Relaxed structures from a DFT study of the 180° domain wall on (11-20) in wurtzite AgI

They can include metastable forms and reference structures, such as a clean host or a free molecule. Learned potentials proposed many of the starting structures, and made any amorphous part.

The unit cell (AgI), relaxed in r2SCAN+rVV10:
{"group": "P6_3mc", "cell": {"a": 4.465, "c": 7.831}, "sites": [["Ag", "2b", "1/3", "2/3", 0.0725], ["I", "2b", "1/3", "2/3", 0.4275]]}

The unit cell (AgI), relaxed in LDA:
{"group": "P6_3mc", "cell": {"a": 4.352, "c": 7.606}, "sites": [["Ag", "2b", "1/3", "2/3", 0.0716], ["I", "2b", "1/3", "2/3", 0.4284]]}

The unit cell (AgI), relaxed in HSE06:
{"group": "P6_3mc", "cell": {"a": 4.539, "c": 7.898}, "sites": [["Ag", "2b", "1/3", "2/3", 0.0706], ["I", "2b", "1/3", "2/3", 0.4294]]}

The unit cell (AgI), relaxed in r2SCAN:
{"group": "P6_3mc", "cell": {"a": 4.511, "c": 7.87}, "sites": [["Ag", "2b", "1/3", "2/3", 0.0715], ["I", "2b", "1/3", "2/3", 0.4285]]}

The unit cell (AgI), relaxed in PBEsol:
{"group": "P6_3mc", "cell": {"a": 4.424, "c": 7.714}, "sites": [["Ag", "2b", "1/3", "2/3", 0.0712], ["I", "2b", "1/3", "2/3", 0.4288]]}
